Relaxed crystal structures

LaBiOSe2 (P4/nmm), relaxed in optB86b-vdW:
{"group": "P4/nmm", "origin": 2, "cell": {"a": 4.128, "c": 14.678}, "sites": [["La", "2c", 0.25, 0.25, 0.0825], ["Bi", "2c", 0.25, 0.25, 0.633], ["O", "2a", 0.75, 0.25, 0], ["Se", "2c", 0.25, 0.25, 0.4006], ["Se", "2c", 0.25, 0.25, 0.8138]]}

LaBiOTe2 (P4/nmm), relaxed in optB86b-vdW:
{"group": "P4/nmm", "origin": 2, "cell": {"a": 4.283, "c": 15.863}, "sites": [["La", "2c", 0.25, 0.25, 0.0719], ["Bi", "2c", 0.25, 0.25, 0.6378], ["O", "2a", 0.75, 0.25, 0], ["Te", "2c", 0.25, 0.25, 0.4082], ["Te", "2c", 0.25, 0.25, 0.8187]]}

AcBiOTe2 (P4/nmm), relaxed in optB86b-vdW:
{"group": "P4/nmm", "origin": 2, "cell": {"a": 4.361, "c": 15.964}, "sites": [["Ac", "2c", 0.25, 0.25, 0.0768], ["Bi", "2c", 0.25, 0.25, 0.6323], ["O", "2a", 0.75, 0.25, 0], ["Te", "2c", 0.25, 0.25, 0.4074], ["Te", "2c", 0.25, 0.25, 0.812]]}

LaSbOTe2 (P4/nmm), relaxed in optB86b-vdW:
{"group": "P4/nmm", "origin": 2, "cell": {"a": 4.246, "c": 15.521}, "sites": [["La", "2c", 0.25, 0.25, 0.0746], ["Sb", "2c", 0.25, 0.25, 0.6336], ["O", "2a", 0.75, 0.25, 0], ["Te", "2c", 0.25, 0.25, 0.4016], ["Te", "2c", 0.25, 0.25, 0.8133]]}

LaSbOSe2 (P4/nmm), relaxed in optB86b-vdW:
{"group": "P4/nmm", "origin": 2, "cell": {"a": 4.083, "c": 14.394}, "sites": [["La", "2c", 0.25, 0.25, 0.0856], ["Sb", "2c", 0.25, 0.25, 0.6306], ["O", "2a", 0.75, 0.25, 0], ["Se", "2c", 0.25, 0.25, 0.3929], ["Se", "2c", 0.25, 0.25, 0.8086]]}

LaSbOSe2 (P21/m), relaxed in optB86b-vdW:
{"group": "P2_1/m", "cell": {"a": 4.133, "b": 4.079, "c": 14.462, "beta": 91.47}, "sites": [["La", "2e", 0.2571, 0.25, 0.0846], ["Sb", "2e", 0.2115, 0.25, 0.6336], ["O", "2e", 0.7497, 0.25, 0.0004], ["Se", "2e", 0.2235, 0.25, 0.3927], ["Se", "2e", 0.2328, 0.25, 0.8109]]}
